Relaxed structures: amorphous Zr66Al34 oxynitride with 22% N

A learned potential made each cell by melting and quenching, and DFT then relaxed it at 0 K.

A cell of the glass, with its volume free (Al13N13O48Zr24), relaxed in r2SCAN+rVV10:
98
Lattice="10.6628 0 0 0 10.6628 0 0 0 10.6628" pbc="T T T"
O 1.105 1.505 0.061
N 8.831 1.654 0.193
Al 2.503 7.338 0.4
Al 10.366 0.636 0.608
N 8.912 4.917 0.63
Zr 4.875 10.276 0.558
O 5.929 4.198 0.705
Zr 7.438 8.237 0.782
O 5.903 1.501 0.977
Al 9.888 6.465 1.001
O 1.013 6.478 1.191
Zr 2.562 2.155 1.289
O 3.493 5.989 1.315
O 6.229 6.705 1.422
O 3.314 8.631 1.365
Al 7.682 1.549 1.582
O 3.354 0.444 1.913
O 5.862 9.127 1.944
O 1.501 3.692 2.105
Al 2.043 5.36 2.121
O 0.37 10.606 2.082
Zr 7.52 5.056 2.18
N 8.789 7.37 2.167
O 8.153 0.123 2.494
Al 5.566 2.483 2.519
N 7.315 2.969 2.718
Zr 4.769 7.379 2.868
Zr 2.258 9.664 2.981
O 4.105 3.179 3.196
O 5.386 1.03 3.523
O 5.436 5.519 3.466
O 8.991 4.629 3.708
O 10.145 2.263 3.827
Zr 9.812 0.208 3.878
O 1.903 5.437 3.851
Al 8.888 7.697 3.931
N 2.932 7.825 3.941
Al 8.485 2.867 4.172
Zr 6.628 10.273 4.225
O 0.77 9.623 4.347
Zr 1.19 3.494 4.36
O 1.967 1.631 4.532
N 5.553 8.406 4.531
Al 4.678 4.425 4.626
O 7.685 6.626 4.664
N 8.548 9.307 4.718
O 3.359 10.332 4.714
O 7.965 1.222 4.918
O 10.255 7.018 4.854
Zr 4.093 1.665 5.121
Zr 1.502 6.848 5.306
Al 3.89 8.754 5.352
O 3.19 3.774 5.523
O 5.608 3.09 5.56
Zr 9.071 5.28 5.621
O 8.335 3.427 5.909
N 0.425 4.604 5.939
O 4.811 5.74 5.962
Zr 6.278 7.134 6.045
Zr 1.597 0.034 6.082
N 5.788 0.301 6.086
O 10.303 0.413 6.072
O 2.225 8.726 6.31
Zr 6.993 2.037 6.722
Zr 8.972 9.643 6.715
O 2.963 1.383 6.95
O 7.642 5.86 7.038
O 4.605 8.471 7.056
O 2.333 6.5 7.259
Zr 3.523 4.883 7.36
O 7.241 8.482 7.378
Al 0.414 4.126 7.7
N 9.941 8.205 7.756
O 8.029 0.399 7.927
Zr 5.825 10.026 8.019
O 1.563 10.349 8.222
O 2.069 3.79 8.251
Zr 2.809 8.504 8.307
O 5.651 1.413 8.38
O 9.831 5.152 8.464
Zr 8.529 6.847 8.525
O 10.606 2.615 8.563
O 7.45 3.171 8.74
Zr 2.009 1.752 8.818
N 4.893 4.601 8.835
O 4.153 9.806 9.334
Al 10.556 8.7 9.403
Al 8.247 0.29 9.693
O 6.84 7.038 9.73
O 3.648 7.084 9.661
Zr 5.506 2.89 9.758
Zr 9.084 3.503 9.765
O 1.483 8.271 9.917
O 9.831 10.148 10.033
N 3.533 2.211 10.215
N 6.79 9.934 10.174
O 9.463 7.575 10.316
Zr 5.19 5.918 10.372

A cell of the glass, with its volume free (Al12N14O47Zr25), relaxed in r2SCAN+rVV10:
98
Lattice="10.7068 0 0 0 10.7068 0 0 0 10.7068" pbc="T T T"
Al 5.846 2.725 0.029
Zr 10.619 1.678 0.085
O 4.464 6.408 0.205
O 2.286 8.269 0.231
O 9.709 5.535 0.327
O 1.851 0.137 0.369
Zr 8.991 7.509 0.582
Zr 6.016 10.006 0.686
N 6.439 1.221 0.878
Zr 2.486 3.745 1.005
O 6.719 3.984 0.983
O 10.448 8.978 1.024
O 7.754 9.029 1.381
Al 2.629 9.603 1.396
O 9.443 0.938 1.543
O 4.381 9.598 1.77
N 0.887 2.854 1.935
Al 4.53 6.031 1.979
O 1.623 5.511 2.08
Zr 7.725 1.923 2.218
Zr 10.359 4.88 2.184
O 4.043 4.317 2.376
O 8.689 3.802 2.516
O 9.323 6.787 2.483
Zr 9.383 9.852 2.538
Al 7.062 4.542 2.658
O 6.154 6.041 2.681
O 2.185 9.747 3.113
N 3.697 7.121 3.181
O 7.799 0.332 3.422
Al 2.032 6.451 3.542
N 6.393 3.078 3.575
Zr 1.394 1.6 3.665
Al 4.537 3.177 3.7
O 10.697 0.067 3.806
N 3.426 1.767 3.92
O 0.64 7.494 4
Zr 3.926 8.921 3.966
Al 6.209 6.889 4.247
O 10.342 5.202 4.257
Al 9.538 6.922 4.345
N 5.969 8.686 4.272
O 9.084 8.795 4.376
O 7.82 6.216 4.608
O 2.36 5.321 4.912
Zr 0.806 9.237 5.005
Zr 7.318 9.884 5.049
O 0.807 2.803 5.12
Al 6.577 2.594 5.319
Al 0.812 4.524 5.35
O 1.86 0.318 5.608
O 4.831 3.197 5.675
O 5.5 6.094 5.707
N 2.687 8.219 5.713
O 6.332 0.898 5.77
Zr 3.704 1.352 6.023
O 9.524 6.883 6.288
Zr 3.593 6.308 6.353
N 7.463 3.591 6.574
Zr 7.775 5.631 6.589
O 4.355 10.157 6.595
O 9.197 0.875 6.744
O 10.599 9.504 6.818
O 0.777 5.158 7.013
O 7.235 9.213 7.012
Zr 0.616 0.902 7.255
Al 3.108 9.071 7.313
N 2.434 2.098 7.563
Zr 5.339 3.77 7.742
Al 10.433 6.436 7.733
O 10.562 2.784 7.9
N 3.55 4.927 7.942
O 4.866 1.693 7.953
Zr 8.929 9.816 8.049
Zr 8.542 2.36 8.061
Zr 5.839 10.518 8.051
O 6.437 5.748 8.169
N 3.996 7.679 8.235
Zr 1.681 3.816 8.345
O 9.054 5.402 8.318
N 2.111 10.182 8.393
O 7.562 0.625 8.67
O 1.015 7.295 8.66
N 10.321 0.296 9.241
N 6.71 3.267 9.19
O 9.504 8.293 9.317
Zr 3.09 1.084 9.41
Zr 5.73 7.167 9.378
O 6.517 8.975 9.541
Zr 2.704 6.734 9.668
Zr 0.757 9.278 9.753
O 4.696 10.584 9.805
O 1.64 2.52 10.044
Zr 8.003 4.718 10.037
O 9.186 2.937 10.159
O 1.886 4.955 10.165
O 7.288 6.553 10.633
O 4.082 2.726 10.67

A cell of the glass, with its volume free (Al13N13O48Zr24), relaxed in r2SCAN+rVV10:
98
Lattice="10.7385 0 0 0 10.7385 0 0 0 10.7385" pbc="T T T"
O 0.265 9.71 0.046
O 0.411 7.048 0.133
Zr 9.041 10.596 0.229
O 2.127 0.647 0.397
Zr 0.935 2.724 0.445
Zr 8.177 2.975 0.482
O 3.13 6.174 0.701
O 4.258 3.511 0.836
Zr 6.83 6.178 0.897
Zr 9.94 5.607 0.994
O 10.284 1.561 1.135
O 5.956 8.072 1.18
N 7.846 1.186 1.351
Zr 3.851 1.473 1.365
O 0.987 4.712 1.44
O 2.749 8.656 1.396
O 5.286 10.654 1.51
Al 1.811 7.139 1.598
O 8.396 4.398 1.941
Zr 2.999 4.53 2.043
Zr 1.09 10.005 1.966
N 9.487 9.965 2.135
N 2.236 2.574 2.219
N 8.53 6.889 2.277
Zr 4.501 9.004 2.303
Al 6.509 0.806 2.446
O 6.014 5.33 2.623
Al 9.501 0.96 2.733
O 5.471 2.187 2.783
N 0.602 8.066 2.758
Al 9.473 8.345 2.895
O 3.177 10.619 3.075
O 2.37 6.169 3.184
O 0.474 0.668 3.421
Al 5.528 3.794 3.467
Al 1.585 1.978 3.808
O 9.065 2.246 3.807
Zr 7.857 5.674 3.806
O 6.991 10.645 3.798
O 3.87 4.146 3.902
O 4.752 8.728 4.299
Al 0.686 8.034 4.61
O 6.752 3.969 4.723
O 9.631 8.283 4.738
O 0.867 3.272 4.87
Zr 2.384 5.228 5.038
O 9.401 5.161 5.057
O 2.555 1.455 5.181
O 7.246 7.115 5.173
Zr 3.482 10.391 5.242
Al 6.886 0.26 5.437
Zr 9.557 3.095 5.425
O 1.834 9.168 5.377
N 1.016 6.668 5.818
N 3.74 6.38 5.98
Zr 5.336 7.593 5.98
O 5.261 0.469 6.095
Al 8.465 8.133 6.107
O 7.705 1.694 6.19
O 7.952 9.822 6.289
Al 10.262 5.872 6.534
Zr 6.561 3.436 6.746
O 2.978 3.924 6.728
O 4.084 8.978 6.812
O 10.243 1.79 6.889
Zr 1.74 2.327 6.947
Zr 2.355 7.858 7.056
O 0.21 4.363 7.198
O 5.736 5.278 7.24
N 8.23 4.185 7.529
Al 3.927 5.2 7.549
N 9.256 7.124 7.534
N 2.726 0.57 7.649
O 6.582 7.867 7.703
Zr 8.514 0.464 7.779
O 5.533 2.504 8.176
Zr 4.746 0.494 8.303
Zr 7.416 6.03 8.401
O 3.189 6.635 8.482
O 1.204 8.668 8.502
Zr 9.939 3.279 8.592
O 10.01 10.257 8.665
O 6.78 10.565 8.661
N 0.986 2.153 9.105
Zr 1.434 0.065 9.247
O 4.021 4.477 9.207
O 8.639 1.756 9.419
Zr 10.166 8.104 9.386
O 4.449 9.582 9.505
Zr 6.163 8.719 9.707
Al 5.05 3.224 9.878
Al 4.007 6.107 9.945
N 5.814 6.585 9.855
O 4.496 1.527 10.131
O 8.495 6.193 10.229
O 8.308 8.87 10.171
N 9.97 3.921 10.489
O 6.616 3.963 10.452

A cell of the glass, with its volume free (Al12N14O47Zr25), relaxed in r2SCAN+rVV10:
98
Lattice="10.5103 0 0 0 10.5103 0 0 0 10.5103" pbc="T T T"
O 0.95 1.966 0.056
O 2.034 6.904 0.288
O 8.178 2.419 0.474
Al 1.612 0.305 0.694
O 10.202 4.955 0.743
Al 3.668 2.794 0.852
O 10.182 0.036 1.018
Zr 5.74 7.381 1.033
N 10.178 7.668 0.955
Al 8.984 9.069 1.078
O 3.208 1.116 1.232
O 7.015 5.248 1.28
O 7.628 7.822 1.285
O 6.141 0.551 1.416
N 2.67 4.27 1.445
Al 6.808 2.19 1.543
O 5.287 3.162 1.566
Al 1.334 7.877 1.654
Zr 0.709 3.533 1.782
Zr 8.858 6.15 1.77
N 1.742 9.59 2.202
Al 5.737 4.684 2.35
O 4.609 6.082 2.305
N 5.266 8.766 2.572
Zr 3.702 10.109 2.807
Al 2.803 5.445 2.94
O 8.637 9.536 2.903
O 0.698 1.962 3.011
O 9.334 4.145 3.002
O 1.785 6.929 3.067
Zr 0.049 0.081 3.324
N 7.235 2.006 3.31
Zr 6.726 10.509 3.376
O 9.557 6.819 3.503
O 1.489 4.369 3.683
N 4.831 0.72 4.108
O 5.892 4.49 4.064
Al 8.759 2.732 4.168
O 7.036 6.817 4.212
Zr 5.055 7.39 4.22
O 3.582 5.958 4.509
Zr 10.469 5.373 4.663
Zr 8.556 8.18 4.727
N 3.654 8.829 4.741
O 0.033 8.957 4.706
Zr 5.505 2.563 4.841
N 9.42 1.023 4.932
O 3.498 3.034 4.902
N 1.789 0.48 5.033
Zr 1.464 2.539 5.128
Zr 1.822 8.039 5.059
O 6.821 9.363 5.144
N 10.062 3.602 5.424
O 7.507 3.222 5.549
Zr 6.986 5.24 5.834
O 1.392 6.243 5.847
O 8.882 6.436 5.899
Zr 3.7 0.088 5.95
Zr 3.449 5.07 6.297
O 5.415 6.563 6.303
O 5.594 1.224 6.549
Zr 10.427 10.484 6.459
O 5.213 3.953 6.699
O 8.892 8.945 6.687
O 2.117 3.732 6.879
O 1.644 9.048 6.94
Zr 8.975 2.823 7.01
O 0.477 1.865 7.116
Zr 6.97 10.034 7.139
N 4.59 9.305 7.515
N 8.038 4.874 7.674
N 8.233 0.981 7.827
O 3.185 1.171 7.863
Zr 8.811 6.979 7.938
O 3.393 6.195 7.984
O 7.061 8.031 8.101
Zr 5.075 7.471 8.191
Zr 5.006 2.542 8.261
Al 1.163 8.944 8.645
Zr 1.503 2.933 8.659
O 0.218 7.437 8.671
O 0.001 10.251 8.683
Al 3.845 10.325 8.883
O 9.676 3.065 8.973
O 5.371 0.73 9.317
O 1.229 4.89 9.253
O 6.315 3.442 9.372
N 3.479 3.278 9.539
Zr 8.072 4.252 9.725
Zr 9.333 1.048 9.753
O 8.722 6.21 9.821
O 2.352 9.771 9.769
Zr 3.123 5.362 9.973
O 4.989 6.266 9.968
Al 0.293 6.365 10.146
O 5.259 8.816 10.163
O 8.005 9.985 10.306
Al 6.272 10.23 10.422

A cell of the glass, with its volume free (Al13N13O48Zr24), relaxed in r2SCAN+rVV10:
98
Lattice="10.7194 0 0 0 10.7194 0 0 0 10.7194" pbc="T T T"
O 3.861 3.029 0.043
O 3.593 0.394 0.126
O 2.348 5.743 0.233
O 10.583 6.762 0.214
Al 8.415 2.312 0.299
Al 3.824 4.758 0.456
Zr 1.536 7.996 0.459
O 6.134 0.029 0.731
Al 0.911 4.861 0.727
Zr 4.591 9.414 1.025
Zr 8.86 5.69 1.259
Zr 2.682 1.928 1.367
N 0.145 9.393 1.41
N 8.97 0.856 1.459
O 8.394 3.653 1.483
Al 5.64 6.121 1.462
O 1.566 3.482 1.699
O 5.798 7.875 1.738
Al 7.355 0.133 1.949
O 2.857 8.776 1.939
O 4.391 5.095 2.133
O 10.649 5.307 2.15
O 7.123 5.868 2.331
O 8.939 7.524 2.557
O 1.707 0.687 2.828
Al 7.208 7.758 2.934
Al 10.299 8.562 2.934
O 4.421 10.465 2.931
Zr 10.449 0.838 3.044
O 6.739 1.423 3.012
O 3.954 2.431 2.951
O 7.25 9.565 3.203
Zr 7.807 3.176 3.436
Al 5.054 1.266 3.568
O 2.184 5.55 3.67
N 9.855 2.629 3.812
O 1.117 8.241 3.771
Zr 2.645 9.763 3.753
Zr 0.387 4.397 3.856
Zr 3.796 4.253 4.118
O 9.755 9.886 4.081
N 6.098 3.972 4.41
O 8.746 4.917 4.485
O 6.668 7.114 4.55
O 1.836 3.22 4.682
Al 7.088 5.424 4.924
O 3.564 8.434 4.998
Zr 7.34 10.606 5.094
O 5.54 1.089 5.244
Zr 1.993 6.901 5.18
O 7.88 2.029 5.419
O 0.261 5.786 5.353
O 2.988 0.396 5.503
O 0.211 0.941 5.453
N 3.943 5.859 5.571
Al 9.629 2.168 5.675
Zr 5.147 7.535 5.863
Al 10.315 10.028 5.869
N 3.985 3.22 6.114
Zr 2.147 2.112 6.337
O 0.751 8.812 6.309
N 6.064 9.425 6.274
Zr 6.042 3.132 6.47
Zr 9.435 5.266 6.621
N 8.672 10.295 6.601
Zr 4.602 0.113 6.85
N 7.281 5.174 6.777
N 10.013 3.362 6.996
O 2.178 6.699 7.333
Zr 3.481 4.905 7.426
O 6.119 1.414 7.741
O 10.196 6.686 7.826
Al 1.468 8.254 7.794
O 3.07 9.281 7.804
O 1.011 1.071 7.949
O 1.965 3.633 7.903
O 4.911 7.053 7.944
Zr 7.343 9.643 8.101
O 3.575 1.288 8.235
O 5.256 4.238 8.195
O 7.529 7.666 8.198
Zr 6.547 5.842 8.743
Zr 0.153 2.811 8.81
Al 4.345 8.5 8.8
N 5.431 9.959 8.976
Zr 2.253 0.102 9.207
Zr 9.357 7.464 9.392
N 0.885 9.02 9.432
O 9.376 1.682 9.666
O 8.709 9.444 9.707
Zr 5.316 1.374 9.758
N 8.09 5.983 10.114
O 10.608 4.134 10.246
O 6.819 2.425 10.347
O 3.537 8.289 10.322
O 5.219 5.707 10.511
O 1.14 1.184 10.607
Zr 10.158 10.559 10.608

A cell of the glass, with its volume free (Al13N13O48Zr24), relaxed in r2SCAN+rVV10:
98
Lattice="10.6354 0 0 0 10.6354 0 0 0 10.6354" pbc="T T T"
O 3.679 7.699 0.007
Zr 0.659 10.39 0.062
Al 4.306 0.137 0.596
Zr 5.124 6.375 0.648
N 1.327 6.645 0.599
N 3.981 4.732 0.743
N 1.281 3.823 0.793
O 4.027 1.905 0.976
Al 7.332 9.663 1.033
N 2.606 10.216 1.096
Zr 10.003 7.607 1.24
O 8.491 0.367 1.264
O 0.298 1.331 1.52
O 9.013 3.372 1.601
Al 7.376 4.096 1.623
N 5.655 10.087 1.648
O 6.873 5.775 1.729
Zr 2.606 8.223 1.736
O 8.044 8.268 1.944
O 0.497 9.179 1.948
Al 0.085 3.065 1.972
Zr 2.335 5.065 2.01
Al 4.569 2.853 2.41
O 4.511 7.328 2.38
O 6.323 2.976 2.537
Zr 2.266 0.526 2.895
O 9.822 6.421 3.004
Zr 9.501 0.335 3.222
O 2 6.719 3.241
O 3.855 4.261 3.347
Zr 5.272 9.054 3.3
O 0.658 3.946 3.416
Zr 7.812 6.633 3.487
O 3.83 1.65 3.569
N 3.245 9.438 3.706
O 8.412 1.755 3.902
N 0.663 0.883 4.074
Al 0.518 6.539 4.13
Al 7.183 2.931 4.204
N 7.162 4.834 4.296
O 6.467 7.786 4.426
O 8.857 9.555 4.441
Zr 5.033 4.836 4.939
O 0.666 8.026 5.02
O 5.971 10.2 4.961
Al 0.195 3.809 5.134
N 5.724 2.779 5.349
Zr 4.656 0.959 5.366
O 8.695 6.97 5.486
Zr 2.652 8.44 5.48
O 0.658 5.53 5.623
Al 1.193 1.225 5.74
O 9.201 3.691 5.726
O 3.534 6.588 5.802
Zr 7.659 8.945 5.833
O 2.719 0.367 6.106
N 1.306 2.988 6.333
Zr 7.996 5.069 6.434
O 6.041 5.909 6.433
O 4.015 4.078 6.615
Zr 10.513 7.445 6.879
O 0.045 0.707 6.959
O 4.142 8.951 7.047
O 7.706 0.125 7.084
Zr 2.24 4.9 7.059
O 1.551 8.796 7.126
Al 5.341 2.963 7.274
O 4.983 1.188 7.393
Zr 4.919 7.087 7.547
N 9.228 8.775 7.607
O 6.917 3.777 7.736
O 6.606 8.33 7.695
Al 9.34 10.575 7.757
O 8.979 6.103 7.88
Zr 2.755 10.237 8.197
Zr 0.499 2.326 8.299
O 3.337 6.332 8.49
O 0.87 6.495 8.464
Zr 6.193 10.373 8.496
N 1.698 4.019 8.799
O 4.754 3.406 8.989
Zr 8.287 7.673 9.141
O 9.77 0.76 9.312
N 1.93 1.228 9.33
Al 6.261 4.313 9.277
O 6.11 6.111 9.379
O 9.742 3.357 9.456
O 1.72 9.033 9.526
O 4.388 10.311 9.516
O 6.969 1.128 9.632
Al 2.197 7.258 9.574
Zr 0.211 5.064 9.981
O 7.043 9.08 10.023
Zr 3.054 3.147 10.135
O 9.734 8.854 10.318
Zr 8.493 1.973 10.529
O 9.19 6.278 10.511
O 7.119 3.625 10.597
